Relaxed surfaces of Cu2AsAgTe4 (I-4)

Miller indices refer to the conventional cell with roughly a = 6.1 Å, c = 12.2 Å. A slab's termination, or an adsorbate's site, needn't be the most stable one. Unless it was free, the lattice is the bulk crystal's, which may come from another functional.

A (110) slab (3 Ag, 3 As, 6 Cu and 12 Te atoms), relaxed in r2SCAN with the first 8 atoms held:
24
Lattice="7.4335 0 0 -2.4336 7.0239 0 0 0 25.3743" pbc="T T F"
Te 2.441 0.81 11.511
Cu 0 0 11.628
As 2.5 3.512 11.628
Te 5.033 4.453 11.745
Te 6.264 0.976 13.703
Ag 3.717 0 13.783
Cu -1.217 3.512 13.783
Te 1.195 4.297 13.863
Te 4.963 4.587 7.058
As 7.321 0.2 7.293
Te 2.463 0.896 7.372
Cu 2.907 3.366 7.911
Ag 6.068 3.554 9.329
Cu 3.709 0.045 9.428
Te 1.256 4.517 9.463
Te 6.159 0.803 9.587
Te 4.87 4.311 15.793
As -2.361 7.006 15.853
Te 2.559 1.045 16.056
Cu 2.384 3.644 16.112
Ag -0.566 3.416 17.36
Cu 1.632 6.602 17.358
Te 6.217 0.776 17.932
Te 1.675 4.378 18.419

A (110) slab (6 Ag, 6 As, 12 Cu and 24 Te atoms), relaxed in r2SCAN with the first 22 atoms held:
48
Lattice="7.4335 0 0 -2.5664 14.0477 0 0 0 27.3326" pbc="T T F"
Te 1.305 0.785 11.511
Te 3.738 7.809 11.511
Cu 3.717 0 11.591
Ag 1.217 3.512 11.591
Cu -1.283 7.024 11.591
Ag 3.65 10.536 11.591
Te 6.103 4.488 11.671
Te 1.103 11.512 11.671
Te 4.9 0.941 13.629
Te -0.1 7.965 13.629
As 0 0 13.746
Cu 4.934 3.512 13.746
As 2.434 7.024 13.746
Cu -0.066 10.536 13.746
Te 2.493 4.322 13.863
Te 4.927 11.346 13.863
Te 6.238 4.297 15.822
Te 1.238 11.321 15.822
Ag 3.717 0 15.902
Cu 1.217 3.512 15.902
Ag -1.283 7.024 15.902
Cu 3.65 10.536 15.902
Te 2.97 7.81 6.83
Te 0.81 1.111 7.095
Te 1.184 11.404 7.474
Cu 3.295 10.032 7.904
Ag 0.479 14.016 8.006
Ag 5.129 7.904 8.316
Cu 1.403 2.277 9.166
Te 4.728 11.577 9.219
Cu 0.036 0.13 9.322
Cu 2.581 7.182 9.267
As 5.119 3.624 9.361
Te 2.624 4.467 9.371
As -0.148 10.577 9.528
Te 4.994 0.982 9.607
Te 0.018 7.881 9.576
Te 1.188 0.999 15.882
Te 3.6 7.994 16.41
Cu 1.914 6.443 17.453
Cu 4.454 13.932 17.464
Te 4.91 11.5 17.989
As 5.025 3.616 18.107
Te 2.381 4.072 18.11
As 0.013 10.943 18.109
Te 4.908 0.994 18.222
Te 0.038 8.142 18.275
Te 4.861 7.619 18.989

A (102) slab (5 Ag, 5 As, 10 Cu and 20 Te atoms), relaxed in r2SCAN with the first 8 atoms held:
40
Lattice="6.0965 0 0 0 17.1861 0 0 0 23.1893" pbc="T T F"
Te 1.498 2.193 11.496
Cu 0 4.239 11.591
Te 1.385 6.366 11.607
Cu 0 8.536 11.591
Ag 0 12.832 11.591
Te 1.663 14.996 11.57
As 0 17.129 11.591
Te 1.55 10.588 11.693
Te 1.311 6.303 7.017
Te 1.776 2.407 7.224
As 5.92 4.146 7.229
Te 1.435 14.876 7.237
Te 1.683 10.577 7.373
Ag 0.523 0.127 7.876
Cu 0.463 8.454 7.93
Cu 0.494 12.724 7.994
Ag 2.869 6.332 9.245
Te 4.511 13.007 9.332
Cu 2.87 15.034 9.297
Cu 3.041 2.139 9.449
Te 4.401 17.117 9.437
Te 4.643 8.442 9.494
As 3.145 10.668 9.518
Te 4.616 4.193 9.551
Te 4.619 4.123 13.693
As 3.143 6.407 13.658
Te 4.537 8.717 13.672
Te 4.494 12.834 13.743
Cu 3.049 14.953 13.717
Cu 2.98 10.759 13.81
Te 4.51 17.079 13.772
Ag 2.68 2.08 14.033
Cu 0.527 4.236 15.181
Cu 0.406 17.031 15.283
Ag 0.531 8.573 15.369
Te 1.606 14.926 15.84
Te 1.85 6.261 15.891
Te 1.605 10.979 15.947
As 5.986 12.942 15.963
Te 1.034 2.038 16.185

A (112) slab (3 Ag, 3 As, 6 Cu and 12 Te atoms), relaxed in r2SCAN with the first 8 atoms held:
24
Lattice="7.4335 0 0 0 8.6217 0 0 0 22.3997" pbc="T T F"
As 4.934 0 10.712
Ag 1.217 2.155 10.712
Cu 4.934 4.311 10.712
Cu 1.217 6.466 10.712
Te 2.493 4.428 11.522
Te 6.238 6.386 11.497
Te 6.103 2.236 11.688
Te 2.4 8.505 11.653
As 0.009 4.369 6.963
Ag 3.743 6.469 7.549
Cu 3.762 2.283 7.689
Cu 0.03 0.082 7.78
Te 4.992 0.166 7.928
Te 1.315 2.231 7.919
Te 1.151 6.474 8.143
Te 5.119 4.279 8.151
Cu 6.167 2.099 14.235
As 2.487 4.269 14.18
Cu 2.5 8.604 14.236
Ag 6.112 6.432 14.273
Te 0.061 0.07 14.898
Te 3.759 2.087 15.12
Te 0.008 4.147 15.061
Te 3.539 6.434 15.263

A (121) slab (4 Ag, 4 As, 8 Cu and 16 Te atoms), relaxed in r2SCAN with the first 13 atoms held:
32
Lattice="7.4335 0 0 0.0664 11.3836 0 0 0 24.5977" pbc="T T F"
Te 0.059 4.177 10.275
Ag 1.283 8.949 10.525
Te 6.169 8.077 10.969
As 7.433 1.632 11.19
Te 4.9 0.718 11.438
Cu 6.217 5.699 11.855
Te 3.805 4.942 12.078
Cu 5 9.766 12.52
Te 2.559 9.06 12.935
Ag 3.717 2.449 13.185
Te 1.169 1.576 13.628
As 2.5 6.515 13.85
Te 7.4 5.6 14.098
Te 4.631 10.406 7.606
Te 3.041 3.175 7.852
As 4.995 7.982 8.57
Ag 5.445 3.309 8.84
Te 2.513 7.221 8.752
Cu 6.127 0.416 9.011
Cu 3.667 1.028 9.104
Te 1.253 0.083 9.421
Cu 2.592 4.843 9.755
Cu 1.361 10.594 14.573
Te 6.272 9.938 14.796
Cu 0.276 3.313 15.286
Ag 5.756 7.345 15.391
Te 5.209 2.605 15.523
Cu 3.164 3.847 16.305
Te 3.396 6.332 16.281
As 5.142 0.209 16.608
Te 2.548 11.175 16.776
Te 1.499 2.382 17.379

A (114) slab (5 Ag, 5 As, 10 Cu and 20 Te atoms), relaxed in r2SCAN with the first 12 atoms held:
40
Lattice="8.6217 0 0 4.3109 10.536 0 0 0 26.8313" pbc="T T F"
Te 4.194 0.91 12.106
Te 8.739 0.779 12.198
Cu 4.311 3.481 12.156
As 8.622 3.481 12.156
Te 2.236 4.449 13.331
Ag 6.466 6.985 13.394
Cu 10.777 6.985 13.394
Te 6.386 4.258 13.465
Te 4.194 7.918 14.584
Cu 4.311 10.489 14.633
As 8.622 10.489 14.633
Te 8.739 7.787 14.676
Te 6.301 0.997 7.991
Te 2.203 0.654 8.247
Cu 8.591 1.711 8.598
Cu 6.587 3.207 9.011
Ag 2.13 3.177 9.053
As 4.32 7.042 9.498
Te 8.545 4.595 9.699
Te 4.456 4.377 9.753
Cu 8.633 7.007 10.409
Ag 6.498 0.27 10.615
Cu 2.108 0.17 10.733
Te 6.398 8.061 10.86
Te 10.901 7.937 10.995
Te 2.126 0.737 15.649
Cu 6.372 3.264 15.856
Ag 2.048 3.634 15.991
Te 7.055 0.885 16.381
Te 8.21 4.768 16.846
As 4.34 6.918 17.052
Cu 8.667 7.306 17.207
Te 4.424 3.705 17.527
Ag 9.478 9.834 17.923
Cu 6.724 10.493 18.07
Te 6.434 7.996 18.366
As 9.775 3.618 18.494
Te 8.78 1.217 18.642
Te 10.885 7.557 18.552
Te 4.12 1.443 19.235

A (100) slab (4 Ag, 4 As, 8 Cu and 16 Te atoms), relaxed in r2SCAN:
32
Lattice="6.0965 0 0 0 12.1117 0 0 0 26.5408" pbc="T T F"
Te 0.928 2.106 7.228
Te 4.941 4.047 7.371
Cu 2.893 3.109 8.608
As 0.288 5.975 8.638
Cu 0.36 0.711 9.189
Ag 3.3 9.211 9.404
Te 4.201 1.412 10.04
Te 1.309 10.732 10.223
Te 1.665 4.535 10.311
Te 4.768 7.241 10.313
Ag 5.957 2.843 11.551
Cu 0.035 8.985 11.642
Cu 3.099 5.969 11.869
As 2.981 12.039 11.881
Te 1.601 7.602 13.148
Te 4.705 10.411 13.204
Te 4.439 4.355 13.337
Te 1.447 1.546 13.393
As 0.068 5.984 14.66
Cu 6.045 12.025 14.672
Cu 3.013 2.929 14.899
Ag 3.187 8.898 14.99
Te 4.376 1.185 16.228
Te 1.383 10.591 16.23
Te 1.74 4.676 16.318
Te 4.944 7.467 16.501
Ag 5.845 3.155 17.137
Cu 2.688 6.766 17.352
Cu 0.155 9.165 17.933
As 2.76 12.03 17.903
Te 4.204 10.103 19.17
Te 2.12 8.162 19.313

A (123) slab (5 Ag, 5 As, 10 Cu and 20 Te atoms), relaxed in r2SCAN with the first 14 atoms held:
40
Lattice="7.4335 0 0 -2.5 13.4009 0 0 0 25.3187" pbc="T T F"
Cu -1.283 8.081 10.775
Te 1.264 3.588 10.984
As 2.434 6.001 11.34
Te 4.874 1.516 11.719
Ag 6.15 3.921 11.905
Te -1.371 13.033 12.256
Cu 2.434 1.841 12.47
Te 2.467 10.948 12.661
Cu 3.65 13.162 13.035
Te -1.236 8.668 13.244
As -0.066 11.081 13.6
Te 2.374 6.596 13.978
Ag 3.65 9.001 14.165
Te 6.062 4.713 14.516
Te -0.155 4.314 6.786
Te 3.609 2.622 7.693
Te 0 0.73 8.307
Cu 5.285 4.43 8.309
Cu 1.182 2.991 8.487
Ag -0.154 6.289 8.539
Te 1.338 11.926 8.595
As 4.927 0.844 9.132
Te 4.881 9.795 9.382
Ag -1.188 12.118 9.651
Te 1.193 8.038 10.031
Cu 2.551 10.315 10.169
Te 4.934 5.87 10.369
Cu -0.07 6.953 14.753
Te 2.341 2.732 14.895
Cu 3.679 4.878 15.337
Te 6.246 0.556 15.494
Ag 3.571 0.575 15.905
As -0.043 2.925 16.011
Te -0.07 11.567 16.265
Cu 4.878 11.875 16.342
Te 3.532 9.826 16.815
Cu 1.049 9.408 16.853
Te -0.096 7.27 17.3
Te 3.311 5.879 17.617
As 4.84 7.859 18.094

A (213) slab (5 Ag, 5 As, 10 Cu and 20 Te atoms), relaxed in r2SCAN with the first 15 atoms held:
40
Lattice="7.4335 0 0 2.5 13.4009 0 0 0 25.38" pbc="T T F"
Cu 4.934 11.56 10.589
Te 6.103 9.302 10.987
Cu 6.15 0.239 11.154
Te 2.493 11.461 11.402
As 2.434 2.319 11.719
Te 6.238 13.357 11.891
Ag 6.15 4.4 12.284
Te 7.334 1.96 12.596
Cu 2.434 6.48 12.849
Te 3.603 4.221 13.247
Cu 6.15 8.56 13.414
Te 7.427 6.38 13.661
As 2.434 10.64 13.978
Te 3.738 8.277 14.15
Ag 6.15 12.72 14.543
As 7.363 12.655 7.149
Te 8.94 10.669 7.344
Te 5.006 11.801 8.024
Ag 1.315 0.733 8.448
Te 6.059 1.068 8.74
Cu 4.868 3.242 9.04
Te 2.37 3.146 9.148
As 4.888 7.612 9.329
Cu 1.241 5.32 9.567
Te 6.181 5.288 9.625
Ag 8.569 9.624 9.797
Te 2.503 7.275 10.41
Te 7.317 10.26 14.875
Cu 7.337 1.589 15.129
Te 3.526 12.54 15.542
Cu 3.668 3.424 15.67
Te 4.971 1.29 15.925
As 7.384 5.482 16.18
Cu 5.322 11.05 16.506
Te 1.284 3.201 16.565
Te 4.873 5.253 16.94
Ag 3.673 7.769 16.906
Cu 6.928 9.126 17.1
Te 8.477 7.241 17.763
Te 4.933 9.627 18.467
